Relaxed structures: R3m NiS(02-21) on F-43m BeTe(110)

2 cells of NiS(02-21) on 3 of BeTe(110), with [01-1-4] along [1-1-2]; the film is strained by +3.2% and +0.7% in the plane and −1.3% along its normal. The learned potential PET-MAD placed the film on the substrate, for up to three pairs of terminations. DFT then relaxed up to 6 Å on each side of the interface, with the rest of the substrate held and the rest of the film rigid, and the same atoms of each slab alone.

The interface (30 Be, 30 Ni, 30 S and 30 Te atoms), relaxed in r2SCAN+rVV10:
120
Lattice="3.9915 5.6448 0 -7.983 5.6448 0 0 0 44.8" pbc="T T F"
Te 0.005 1.301 7.003
Te -3.986 6.946 7.003
Te 0.005 6.946 7.003
Be -1.99 2.413 7.644
Be -5.982 8.058 7.644
Be -1.99 8.058 7.644
Be 0.002 0.013 9.084
Be -3.989 5.658 9.084
Be 0.002 5.658 9.084
Te -5.985 4.237 9.167
Te -1.993 4.237 9.167
Te 1.998 4.237 9.167
Te 0.002 1.399 11.131
Te -3.989 7.044 11.131
Te 0.002 7.044 11.131
Be -1.994 2.812 11.157
Be -5.985 8.457 11.157
Be -1.994 8.457 11.157
Be 0 0 13.127
Te -5.987 4.234 13.127
Te -1.996 4.234 13.127
Te 1.996 4.234 13.127
Be -3.991 5.645 13.127
Be 0 5.645 13.127
Te 0 1.411 15.123
Be -1.996 2.822 15.123
Be 1.996 2.822 15.123
Te -3.991 7.056 15.123
Te 0 7.056 15.123
Be -1.996 8.467 15.123
Be 0 0 17.119
Te -5.987 4.234 17.119
Te -1.996 4.234 17.119
Te 1.996 4.234 17.119
Be -3.991 5.645 17.119
Be 0 5.645 17.119
Te 0 1.411 19.115
Be -1.996 2.822 19.115
Be 1.996 2.822 19.115
Te -3.991 7.056 19.115
Te 0 7.056 19.115
Be -1.996 8.467 19.115
Be -0.009 0.019 21.138
Te -1.992 4.216 21.123
Te 2.003 4.225 21.127
Be -4 5.599 21.07
Be 0.012 5.626 21.106
Te -2.017 9.868 21.058
Be -2.018 8.31 22.921
Te -4.025 6.984 23.044
Te 0.013 7.008 23.104
Be -5.975 8.416 23.1
Te -0.012 1.44 23.166
Be -2.023 2.837 23.151
Te -2.036 9.775 24.753
Te 2.122 4.193 25.097
Be -7.866 5.601 25.102
Be -4.158 5.616 25.066
Te -2.08 4.259 25.174
Be 0.107 5.649 25.152
S -4.995 6.556 26.724
S 0.731 6.525 26.9
Ni -7.138 6.378 27.158
Ni -1.338 6.626 27.239
S -0.061 2.651 27.409
S -2.171 8.56 27.366
Ni -2.324 3.057 27.533
Ni 1.389 4.394 27.616
Ni -4.449 8.568 27.644
Ni -4.655 4.635 27.896
S 3.509 5.078 28.172
S -2.537 5.169 28.25
Ni -0.765 8.138 29.091
Ni 1.272 2.475 29.152
S -2.544 2.445 29.653
S 0.723 4.523 29.777
S -4.613 8.062 29.791
S -5.284 4.39 29.965
Ni 2.324 6.053 30.137
Ni -1.593 4.569 30.176
Ni -3.689 6.014 30.165
Ni -3.591 10.201 30.18
S 0.389 1.134 30.648
S -1.624 6.801 30.644
Ni 2.331 3.889 31.424
Ni -3.671 3.905 31.488
S -1.573 4.011 32.323
S -4.234 5.897 32.325
S 1.753 5.897 32.325
S -3.568 9.655 32.323
Ni -0.613 1.929 32.61
Ni -6.519 6.104 32.61
Ni -0.532 6.104 32.61
Ni -2.608 7.574 32.61
S 1.448 2.641 33.122
S -0.547 8.286 33.122
Ni -2.58 5.407 33.864
Ni 3.407 5.407 33.864
S -1.148 1.752 34.775
S -6.504 5.538 34.772
S -0.516 5.538 34.772
S -3.144 7.397 34.775
Ni 0.414 3.442 35.098
Ni -5.43 7.576 35.097
Ni 0.557 7.576 35.097
Ni -1.582 9.087 35.098
S -3.493 4.121 35.431
S 2.494 4.121 35.431
Ni 0.505 1.301 36.412
Ni -1.491 6.946 36.412
Ni -2.338 3.532 37.195
Ni -4.43 5.008 37.201
Ni 1.558 5.008 37.201
Ni -4.334 9.177 37.195
S -0.123 3.34 37.285
S -5.345 7.033 37.282
S 0.642 7.033 37.282
S -2.118 8.985 37.285
S -2.469 5.569 37.828
S 3.518 5.569 37.828

The strained slab of R3m NiS(02-21) alone (30 Ni and 30 S atoms), relaxed in r2SCAN+rVV10:
60
Lattice="3.9915 5.6448 0 -7.983 5.6448 0 0 0 25.6" pbc="T T F"
S -4.819 6.508 7.241
S 1.169 6.508 7.242
S 0.112 2.505 7.747
S -1.883 8.151 7.746
Ni -6.787 6.262 7.886
Ni -0.799 6.263 7.886
Ni -2.049 2.638 8.205
Ni -4.045 8.282 8.203
Ni -4.512 4.734 8.374
Ni 1.476 4.736 8.375
S -2.27 4.792 8.454
S -4.265 10.436 8.453
Ni 1.261 2.431 9.571
Ni -0.735 8.076 9.571
S -2.662 2.363 10.32
S -5.315 4.377 10.343
S 0.672 4.377 10.343
S -4.657 8.008 10.319
Ni -1.671 4.454 10.616
Ni -3.667 10.099 10.615
Ni -3.789 5.963 10.686
Ni 2.198 5.963 10.686
S 0.319 1.04 11.083
S -1.677 6.685 11.084
Ni -3.696 3.802 11.942
Ni 2.291 3.802 11.942
S -1.603 3.915 12.804
S -4.265 5.801 12.806
S 1.722 5.801 12.806
S -3.599 9.56 12.804
Ni -0.644 1.833 13.091
Ni -6.55 6.008 13.091
Ni -0.563 6.008 13.091
Ni -2.639 7.478 13.091
S 1.418 2.546 13.603
S -0.578 8.19 13.603
Ni -2.611 5.312 14.345
Ni 3.377 5.312 14.345
S -1.179 1.656 15.256
S -6.534 5.442 15.253
S -0.547 5.442 15.253
S -3.174 7.301 15.256
Ni 0.383 3.346 15.579
Ni -5.461 7.48 15.578
Ni 0.526 7.48 15.578
Ni -1.613 8.991 15.579
S -3.524 4.025 15.912
S 2.463 4.025 15.912
Ni 0.474 1.205 16.893
Ni -1.521 6.85 16.893
Ni -2.369 3.436 17.675
Ni -4.46 4.912 17.682
Ni 1.527 4.912 17.682
Ni -4.365 9.081 17.675
S -0.153 3.244 17.766
S -5.376 6.937 17.762
S 0.611 6.937 17.762
S -2.149 8.889 17.766
S -2.5 5.473 18.308
S 3.487 5.473 18.308
